Relaxed surfaces of CdO (Fm-3m)

Miller indices refer to the conventional cell with roughly a = 4.7 Å. A slab's termination, or an adsorbate's site, needn't be the most stable one. Unless it was free, the lattice is the bulk crystal's, which may come from another functional.

A (100) slab (3 Cd and 3 O atoms), relaxed in RPBE:
6
Lattice="3.4111 0 0 0 3.4111 0 0 0 19.2041" pbc="T T F"
Cd 0 0 7.212
O 1.706 1.706 7.199
O 0 0 9.602
Cd 1.706 1.706 9.602
Cd 0 0 11.992
O 1.706 1.706 12.005

A (100) slab with N added as an adsorbate (12 Cd, 1 N and 12 O atoms), relaxed in RPBE with the first 16 atoms held:
25
Lattice="6.8223 0 0 0 6.8223 0 0 0 19.2041" pbc="T T F"
O 1.706 1.706 5.949
O 5.117 1.706 5.949
O 1.706 5.117 5.949
O 5.117 5.117 5.949
Cd 0 0 5.962
Cd 3.411 0 5.962
Cd 0 3.411 5.962
Cd 3.411 3.411 5.962
O 0 0 8.352
O 3.411 0 8.352
Cd 1.706 1.706 8.352
Cd 5.117 1.706 8.352
O 0 3.411 8.352
O 3.411 3.411 8.352
Cd 1.706 5.117 8.352
Cd 5.117 5.117 8.352
O 5.117 5.435 10.689
O 1.706 1.462 10.761
Cd 0.096 3.435 10.82
Cd 3.315 3.435 10.82
O 1.706 4.961 10.777
Cd 0.086 6.723 10.783
Cd 3.325 6.723 10.783
N 5.117 2.458 11.73
O 5.117 1.271 12.171

A (100) slab with N added as an adsorbate (12 Cd, 1 N and 12 O atoms), relaxed in RPBE with the first 16 atoms held:
25
Lattice="6.8223 0 0 0 6.8223 0 0 0 19.2041" pbc="T T F"
O 1.706 1.706 5.949
O 5.117 1.706 5.949
O 1.706 5.117 5.949
O 5.117 5.117 5.949
Cd 0 0 5.962
Cd 3.411 0 5.962
Cd 0 3.411 5.962
Cd 3.411 3.411 5.962
O 0 0 8.352
O 3.411 0 8.352
Cd 1.706 1.706 8.352
Cd 5.117 1.706 8.352
O 0 3.411 8.352
O 3.411 3.411 8.352
Cd 1.706 5.117 8.352
Cd 5.117 5.117 8.352
Cd 6.756 3.479 10.728
O 5.212 5.212 10.731
Cd 3.479 6.756 10.728
Cd 0.068 0.068 10.824
O 4.923 1.801 10.775
Cd 3.49 3.49 10.764
O 1.801 4.923 10.775
N 0.299 0.299 13.381
O 0.988 0.988 14.035

A (100) slab with N added as an adsorbate (12 Cd, 1 N and 12 O atoms), relaxed in RPBE with the first 16 atoms held:
25
Lattice="6.8223 0 0 0 6.8223 0 0 0 19.2041" pbc="T T F"
O 1.706 1.706 5.949
O 5.117 1.706 5.949
O 1.706 5.117 5.949
O 5.117 5.117 5.949
Cd 0 0 5.962
Cd 3.411 0 5.962
Cd 0 3.411 5.962
Cd 3.411 3.411 5.962
O 0 0 8.352
O 3.411 0 8.352
Cd 1.706 1.706 8.352
Cd 5.117 1.706 8.352
O 0 3.411 8.352
O 3.411 3.411 8.352
Cd 1.706 5.117 8.352
Cd 5.117 5.117 8.352
Cd 3.441 3.441 10.748
Cd 6.792 3.441 10.748
O 5.117 5.117 10.746
Cd 3.441 6.792 10.748
Cd 6.792 6.792 10.748
O 5.117 1.706 10.775
O 1.706 5.117 10.775
O 1.706 1.706 14.467
N 1.706 1.706 15.63
